Relaxed structures from a DFT study of Al on Ga's site at the perfect basal screw dislocation in GaN (P63mc)

They can include metastable forms and reference structures, such as a clean host or a free molecule. Learned potentials proposed many of the starting structures, and made any amorphous part.

The defect in the perfect supercell (AlGa287N288, charge -2), relaxed in r2SCAN:
576
Lattice="16.5425 -15.5511 0 16.5425 15.5511 0 0 0 12.7345" pbc="T T T"
N 18.38 -13.659 0
Ga 14.704 -12.967 0
N 14.704 -11.013 0
N 20.215 -11.021 0
Ga 12.867 -10.374 0
Ga 18.381 -10.374 0
N 12.867 -8.421 0
N 18.381 -8.422 0
N 23.895 -8.421 0
Ga 9.19 -7.781 0
Ga 14.705 -7.784 0
Ga 20.219 -7.783 0
N 9.19 -5.828 0
N 14.705 -5.83 0
N 20.219 -5.829 0
N 25.733 -5.828 0
Ga 7.352 -5.189 0
Ga 12.866 -5.19 0
Ga 18.381 -5.19 0
Ga 23.895 -5.19 0
N 7.351 -3.236 0
N 12.866 -3.237 0
N 18.381 -3.237 0
N 23.895 -3.237 0
N 29.41 -3.236 0
Ga 3.671 -2.587 0
Ga 9.19 -2.598 0
Ga 14.704 -2.598 0
Ga 20.219 -2.598 0
Ga 25.733 -2.598 0
N 3.629 -0.627 0
N 9.188 -0.644 0
N 14.704 -0.645 0
N 20.219 -0.645 0
N 25.734 -0.644 0
N 31.248 -0.644 0
Al 1.838 -0.01 0
Ga 7.35 -0.005 0
Ga 12.866 -0.006 0
Ga 18.381 -0.006 0
Ga 23.895 -0.006 0
Ga 29.411 -0.006 0
N 7.351 1.948 0
N 12.866 1.948 0
N 18.381 1.948 0
N 23.895 1.948 0
N 29.409 1.947 0
Ga 3.667 2.575 0
Ga 9.19 2.586 0
Ga 14.704 2.586 0
Ga 20.219 2.586 0
Ga 25.733 2.586 0
N 9.19 4.539 0
N 14.704 4.54 0
N 20.219 4.54 0
N 25.733 4.539 0
Ga 7.352 5.177 0
Ga 12.866 5.178 0
Ga 18.381 5.179 0
Ga 23.895 5.178 0
N 12.867 7.132 0
N 18.381 7.132 0
N 23.894 7.132 0
Ga 9.19 7.769 0
Ga 14.705 7.772 0
Ga 20.219 7.771 0
N 14.706 9.726 0
N 20.218 9.724 0
Ga 12.867 10.362 0
Ga 18.381 10.362 0
N 18.38 12.313 0
Ga 14.705 12.955 0
N 15.624 -13.604 1.591
Ga 17.466 -12.976 1.585
N 11.948 -11.012 1.592
N 17.464 -11.021 1.589
Ga 15.626 -10.377 1.591
Ga 21.136 -10.377 1.591
N 10.109 -8.42 1.592
N 15.624 -8.423 1.592
N 21.137 -8.423 1.591
Ga 11.947 -7.782 1.592
Ga 17.462 -7.783 1.592
Ga 22.975 -7.783 1.592
N 6.432 -5.826 1.592
N 11.947 -5.828 1.592
N 17.462 -5.829 1.592
N 22.975 -5.829 1.592
Ga 10.109 -5.189 1.592
Ga 15.623 -5.19 1.592
Ga 21.138 -5.19 1.592
Ga 26.652 -5.189 1.592
N 4.592 -3.231 1.589
N 10.109 -3.236 1.592
N 15.623 -3.237 1.592
N 21.138 -3.237 1.592
N 26.652 -3.236 1.592
Ga 6.431 -2.597 1.591
Ga 11.947 -2.598 1.592
Ga 17.462 -2.598 1.592
Ga 22.976 -2.598 1.592
Ga 28.491 -2.597 1.592
N 0.943 -0.627 1.552
N 6.425 -0.643 1.589
N 11.946 -0.645 1.592
N 17.462 -0.645 1.592
N 22.976 -0.645 1.592
N 28.491 -0.644 1.592
Ga 4.585 -0.007 1.586
Ga 10.108 -0.006 1.592
Ga 15.623 -0.006 1.592
Ga 21.138 -0.006 1.592
Ga 26.653 -0.006 1.592
Ga 32.176 -0.007 1.587
N 4.594 1.947 1.591
N 10.109 1.948 1.592
N 15.623 1.947 1.592
N 21.138 1.947 1.592
N 26.652 1.947 1.592
Ga 6.431 2.585 1.591
Ga 11.947 2.586 1.592
Ga 17.462 2.586 1.592
Ga 22.976 2.586 1.592
Ga 28.49 2.586 1.592
N 6.432 4.538 1.592
N 11.947 4.54 1.592
N 17.462 4.54 1.592
N 22.976 4.54 1.592
Ga 10.109 5.178 1.592
Ga 15.623 5.179 1.592
Ga 21.138 5.179 1.592
Ga 26.652 5.178 1.592
N 10.11 7.131 1.592
N 15.624 7.132 1.592
N 21.137 7.132 1.592
Ga 11.948 7.77 1.592
Ga 17.462 7.771 1.592
Ga 22.975 7.771 1.592
N 11.948 9.723 1.592
N 17.462 9.724 1.592
Ga 15.625 10.365 1.592
Ga 21.136 10.365 1.591
N 15.627 12.32 1.591
Ga 17.464 12.964 1.588
N 18.381 -13.605 3.183
Ga 14.706 -12.966 3.183
N 14.705 -11.013 3.184
N 20.219 -11.014 3.184
Ga 12.867 -10.374 3.184
Ga 18.38 -10.377 3.182
N 12.867 -8.421 3.184
N 18.38 -8.423 3.183
N 23.895 -8.42 3.184
Ga 9.19 -7.781 3.184
Ga 14.705 -7.783 3.183
Ga 20.218 -7.784 3.183
N 9.19 -5.828 3.184
N 14.704 -5.829 3.184
N 20.219 -5.83 3.184
N 25.733 -5.828 3.184
Ga 7.351 -5.189 3.184
Ga 12.866 -5.19 3.184
Ga 18.381 -5.19 3.184
Ga 23.895 -5.19 3.184
N 7.351 -3.235 3.183
N 12.866 -3.237 3.184
N 18.381 -3.237 3.184
N 23.895 -3.237 3.184
N 29.411 -3.235 3.183
Ga 3.676 -2.596 3.184
Ga 9.189 -2.597 3.183
Ga 14.704 -2.598 3.184
Ga 20.219 -2.598 3.184
Ga 25.733 -2.598 3.184
N 3.676 -0.644 3.184
N 9.187 -0.644 3.183
N 14.704 -0.645 3.184
N 20.219 -0.645 3.184
N 25.734 -0.644 3.184
N 31.254 -0.643 3.18
Ga 1.837 -0.007 3.174
Ga 7.348 -0.006 3.182
Ga 12.866 -0.006 3.184
Ga 18.381 -0.006 3.184
Ga 23.895 -0.006 3.184
Ga 29.413 -0.006 3.182
N 7.351 1.947 3.183
N 12.866 1.948 3.184
N 18.381 1.948 3.184
N 23.895 1.947 3.184
N 29.41 1.947 3.183
Ga 3.676 2.584 3.184
Ga 9.189 2.586 3.183
Ga 14.704 2.586 3.184
Ga 20.219 2.586 3.184
Ga 25.733 2.586 3.184
N 9.19 4.539 3.184
N 14.705 4.54 3.184
N 20.219 4.54 3.184
N 25.733 4.539 3.184
Ga 7.351 5.177 3.184
Ga 12.866 5.178 3.184
Ga 18.381 5.179 3.184
Ga 23.895 5.178 3.184
N 12.867 7.132 3.184
N 18.381 7.132 3.184
N 23.894 7.132 3.183
Ga 9.19 7.769 3.184
Ga 14.705 7.771 3.183
Ga 20.218 7.772 3.183
N 14.706 9.725 3.183
N 20.218 9.726 3.183
Ga 12.867 10.362 3.184
Ga 18.38 10.365 3.182
N 18.379 12.32 3.181
Ga 14.706 12.954 3.183
N 15.624 -13.604 4.775
Ga 17.462 -12.966 4.775
N 11.948 -11.012 4.776
N 17.462 -11.013 4.775
Ga 15.624 -10.374 4.776
Ga 21.137 -10.374 4.776
N 10.109 -8.42 4.775
N 15.623 -8.421 4.776
N 21.137 -8.421 4.775
Ga 11.947 -7.782 4.775
Ga 17.462 -7.783 4.775
Ga 22.976 -7.782 4.775
N 6.433 -5.827 4.776
N 11.947 -5.828 4.776
N 17.462 -5.83 4.776
N 22.976 -5.829 4.776
Ga 10.109 -5.189 4.776
Ga 15.624 -5.191 4.776
Ga 21.138 -5.191 4.776
Ga 26.652 -5.189 4.776
N 4.594 -3.236 4.775
N 10.108 -3.236 4.775
N 15.623 -3.237 4.775
N 21.138 -3.237 4.775
N 26.653 -3.236 4.775
Ga 6.433 -2.597 4.775
Ga 11.947 -2.598 4.775
Ga 17.461 -2.598 4.776
Ga 22.976 -2.598 4.776
Ga 28.491 -2.597 4.775
N 0.921 -0.643 4.771
N 6.432 -0.644 4.776
N 11.946 -0.644 4.775
N 17.461 -0.645 4.776
N 22.976 -0.645 4.776
N 28.493 -0.644 4.774
Ga 4.594 -0.006 4.775
Ga 10.107 -0.006 4.775
Ga 15.623 -0.006 4.776
Ga 21.138 -0.006 4.776
Ga 26.654 -0.006 4.775
Ga 32.168 -0.005 4.775
N 4.595 1.947 4.776
N 10.109 1.947 4.775
N 15.623 1.947 4.775
N 21.138 1.948 4.776
N 26.653 1.947 4.775
Ga 6.433 2.586 4.775
Ga 11.947 2.586 4.775
Ga 17.461 2.586 4.776
Ga 22.976 2.586 4.776
Ga 28.491 2.586 4.775
N 6.433 4.539 4.776
N 11.947 4.539 4.776
N 17.462 4.54 4.776
N 22.976 4.54 4.776
Ga 10.109 5.178 4.776
Ga 15.623 5.179 4.776
Ga 21.138 5.179 4.776
Ga 26.652 5.178 4.776
N 10.109 7.131 4.775
N 15.624 7.132 4.775
N 21.137 7.132 4.775
Ga 11.947 7.77 4.776
Ga 17.462 7.771 4.775
Ga 22.976 7.77 4.776
N 11.948 9.723 4.776
N 17.462 9.725 4.775
Ga 15.624 10.363 4.776
Ga 21.137 10.362 4.776
N 15.624 12.316 4.775
Ga 17.462 12.955 4.775
N 18.38 -13.604 6.367
Ga 14.705 -12.965 6.367
N 14.705 -11.012 6.368
N 20.219 -11.012 6.368
Ga 12.867 -10.374 6.367
Ga 18.381 -10.374 6.367
N 12.866 -8.42 6.367
N 18.381 -8.421 6.367
N 23.895 -8.42 6.367
Ga 9.19 -7.781 6.367
Ga 14.704 -7.782 6.367
Ga 20.218 -7.782 6.367
N 9.19 -5.828 6.368
N 14.704 -5.829 6.368
N 20.219 -5.829 6.368
N 25.733 -5.828 6.368
Ga 7.352 -5.189 6.367
Ga 12.866 -5.19 6.367
Ga 18.38 -5.191 6.367
Ga 23.895 -5.19 6.367
N 7.351 -3.236 6.367
N 12.866 -3.236 6.367
N 18.381 -3.237 6.367
N 23.895 -3.236 6.367
N 29.41 -3.236 6.367
Ga 3.676 -2.597 6.367
Ga 9.19 -2.598 6.367
Ga 14.704 -2.598 6.367
Ga 20.219 -2.598 6.367
Ga 25.734 -2.598 6.367
N 3.675 -0.644 6.368
N 9.189 -0.644 6.368
N 14.704 -0.645 6.368
N 20.219 -0.645 6.367
N 25.735 -0.644 6.367
N 31.249 -0.644 6.368
Ga 1.838 -0.006 6.367
Ga 7.351 -0.006 6.367
Ga 12.865 -0.006 6.367
Ga 18.381 -0.006 6.367
Ga 23.896 -0.006 6.367
Ga 29.411 -0.006 6.367
N 7.352 1.947 6.367
N 12.866 1.947 6.367
N 18.381 1.948 6.367
N 23.895 1.948 6.367
N 29.41 1.947 6.367
Ga 3.676 2.586 6.367
Ga 9.19 2.586 6.367
Ga 14.704 2.586 6.367
Ga 20.219 2.586 6.367
Ga 25.734 2.586 6.367
N 9.19 4.539 6.368
N 14.704 4.54 6.368
N 20.219 4.54 6.368
N 25.733 4.539 6.368
Ga 7.352 5.178 6.367
Ga 12.866 5.178 6.367
Ga 18.381 5.179 6.367
Ga 23.895 5.178 6.367
N 12.867 7.131 6.367
N 18.38 7.132 6.367
N 23.895 7.131 6.367
Ga 9.19 7.77 6.367
Ga 14.705 7.77 6.367
Ga 20.218 7.771 6.367
N 14.705 9.724 6.368
N 20.218 9.724 6.368
Ga 12.867 10.362 6.367
Ga 18.381 10.363 6.367
N 18.38 12.317 6.367
Ga 14.705 12.954 6.367
N 15.624 -13.604 7.959
Ga 17.462 -12.966 7.96
N 11.948 -11.012 7.96
N 17.462 -11.013 7.96
Ga 15.624 -10.374 7.959
Ga 21.137 -10.374 7.959
N 10.109 -8.42 7.959
N 15.623 -8.421 7.959
N 21.137 -8.421 7.959
Ga 11.947 -7.782 7.959
Ga 17.462 -7.783 7.96
Ga 22.976 -7.782 7.959
N 6.433 -5.827 7.96
N 11.947 -5.828 7.96
N 17.462 -5.83 7.96
N 22.976 -5.829 7.959
Ga 10.109 -5.189 7.959
Ga 15.624 -5.191 7.96
Ga 21.138 -5.191 7.96
Ga 26.652 -5.189 7.959
N 4.594 -3.236 7.959
N 10.108 -3.236 7.959
N 15.623 -3.237 7.959
N 21.138 -3.237 7.959
N 26.653 -3.236 7.959
Ga 6.433 -2.597 7.959
Ga 11.947 -2.598 7.959
Ga 17.461 -2.598 7.959
Ga 22.976 -2.598 7.959
Ga 28.491 -2.597 7.96
N 0.921 -0.643 7.964
N 6.432 -0.644 7.96
N 11.946 -0.644 7.96
N 17.461 -0.645 7.959
N 22.976 -0.645 7.959
N 28.493 -0.644 7.961
Ga 4.594 -0.006 7.96
Ga 10.107 -0.006 7.96
Ga 15.623 -0.006 7.959
Ga 21.138 -0.006 7.959
Ga 26.654 -0.006 7.96
Ga 32.168 -0.005 7.96
N 4.595 1.947 7.959
N 10.109 1.947 7.959
N 15.623 1.947 7.959
N 21.138 1.948 7.959
N 26.653 1.947 7.959
Ga 6.433 2.586 7.959
Ga 11.947 2.586 7.959
Ga 17.461 2.586 7.959
Ga 22.976 2.586 7.959
Ga 28.491 2.586 7.959
N 6.433 4.539 7.959
N 11.947 4.539 7.96
N 17.462 4.54 7.959
N 22.976 4.54 7.959
Ga 10.109 5.178 7.959
Ga 15.623 5.179 7.959
Ga 21.138 5.179 7.959
Ga 26.652 5.178 7.959
N 10.109 7.131 7.959
N 15.624 7.132 7.959
N 21.137 7.132 7.959
Ga 11.947 7.77 7.959
Ga 17.462 7.771 7.96
Ga 22.976 7.77 7.959
N 11.948 9.723 7.96
N 17.462 9.725 7.96
Ga 15.624 10.363 7.959
Ga 21.137 10.362 7.96
N 15.624 12.316 7.959
Ga 17.462 12.955 7.96
N 18.381 -13.605 9.551
Ga 14.706 -12.966 9.552
N 14.705 -11.013 9.552
N 20.219 -11.014 9.551
Ga 12.867 -10.374 9.551
Ga 18.38 -10.377 9.553
N 12.867 -8.421 9.551
N 18.38 -8.423 9.552
N 23.895 -8.42 9.551
Ga 9.19 -7.781 9.551
Ga 14.705 -7.783 9.551
Ga 20.218 -7.784 9.552
N 9.19 -5.828 9.551
N 14.704 -5.829 9.552
N 20.219 -5.83 9.551
N 25.733 -5.828 9.551
Ga 7.351 -5.189 9.551
Ga 12.866 -5.19 9.551
Ga 18.381 -5.19 9.551
Ga 23.895 -5.19 9.551
N 7.351 -3.235 9.552
N 12.866 -3.237 9.551
N 18.381 -3.237 9.551
N 23.895 -3.237 9.551
N 29.411 -3.235 9.551
Ga 3.676 -2.596 9.551
Ga 9.189 -2.597 9.551
Ga 14.704 -2.598 9.551
Ga 20.219 -2.598 9.551
Ga 25.733 -2.598 9.551
N 3.676 -0.644 9.551
N 9.187 -0.644 9.552
N 14.704 -0.645 9.551
N 20.219 -0.645 9.551
N 25.734 -0.644 9.551
N 31.254 -0.643 9.555
Ga 1.837 -0.007 9.561
Ga 7.348 -0.006 9.553
Ga 12.866 -0.006 9.551
Ga 18.381 -0.006 9.551
Ga 23.895 -0.006 9.551
Ga 29.413 -0.006 9.553
N 7.351 1.947 9.552
N 12.866 1.948 9.551
N 18.381 1.948 9.551
N 23.895 1.947 9.551
N 29.41 1.947 9.551
Ga 3.676 2.584 9.551
Ga 9.189 2.586 9.551
Ga 14.704 2.586 9.551
Ga 20.219 2.586 9.551
Ga 25.733 2.586 9.551
N 9.19 4.539 9.551
N 14.705 4.54 9.551
N 20.219 4.54 9.551
N 25.733 4.539 9.551
Ga 7.351 5.177 9.551
Ga 12.866 5.178 9.551
Ga 18.381 5.179 9.551
Ga 23.895 5.178 9.551
N 12.867 7.132 9.551
N 18.381 7.132 9.551
N 23.894 7.132 9.551
Ga 9.19 7.769 9.551
Ga 14.705 7.771 9.551
Ga 20.218 7.772 9.551
N 14.706 9.725 9.552
N 20.218 9.726 9.552
Ga 12.867 10.362 9.551
Ga 18.38 10.365 9.553
N 18.379 12.32 9.554
Ga 14.706 12.954 9.552
N 15.624 -13.604 11.143
N 11.948 -11.012 11.143
N 17.464 -11.021 11.146
Ga 15.626 -10.377 11.143
Ga 21.136 -10.377 11.144
N 10.109 -8.42 11.143
N 15.624 -8.423 11.143
N 21.137 -8.423 11.143
Ga 11.947 -7.782 11.143
Ga 17.462 -7.783 11.143
Ga 22.975 -7.783 11.143
N 6.432 -5.826 11.143
N 11.947 -5.828 11.143
N 17.462 -5.829 11.143
N 22.975 -5.829 11.143
Ga 10.109 -5.189 11.143
Ga 15.623 -5.19 11.143
Ga 21.138 -5.19 11.143
Ga 26.652 -5.189 11.143
N 4.592 -3.231 11.145
N 10.109 -3.236 11.143
N 15.623 -3.237 11.143
N 21.138 -3.237 11.143
N 26.652 -3.236 11.143
Ga 6.431 -2.597 11.144
Ga 11.947 -2.598 11.143
Ga 17.462 -2.598 11.143
Ga 22.976 -2.598 11.143
Ga 28.491 -2.597 11.143
N 6.425 -0.643 11.146
N 11.946 -0.645 11.143
N 17.462 -0.645 11.143
N 22.976 -0.645 11.143
N 28.491 -0.644 11.143
Ga 4.585 -0.007 11.149
Ga 10.108 -0.006 11.143
Ga 15.623 -0.006 11.143
Ga 21.138 -0.006 11.143
Ga 26.653 -0.006 11.143
Ga 32.176 -0.007 11.148
N 4.594 1.947 11.143
N 10.109 1.947 11.143
N 15.623 1.947 11.143
N 21.138 1.947 11.143
N 26.652 1.947 11.143
Ga 6.431 2.585 11.143
Ga 11.947 2.586 11.143
Ga 17.462 2.586 11.143
Ga 22.976 2.586 11.143
Ga 28.49 2.586 11.143
N 6.432 4.538 11.143
N 11.947 4.54 11.143
N 17.462 4.54 11.143
N 22.976 4.54 11.143
Ga 10.109 5.178 11.143
Ga 15.623 5.179 11.143
Ga 21.138 5.179 11.143
Ga 26.652 5.178 11.143
N 10.11 7.131 11.143
N 15.624 7.132 11.143
N 21.137 7.132 11.143
Ga 11.948 7.77 11.143
Ga 17.462 7.771 11.143
Ga 22.975 7.771 11.143
N 11.948 9.723 11.143
N 17.462 9.724 11.143
Ga 15.625 10.365 11.143
Ga 21.136 10.365 11.144
N 15.627 12.32 11.143
Ga 17.464 12.964 11.147
Ga 17.466 -12.976 11.15
N 0.943 -0.627 11.183
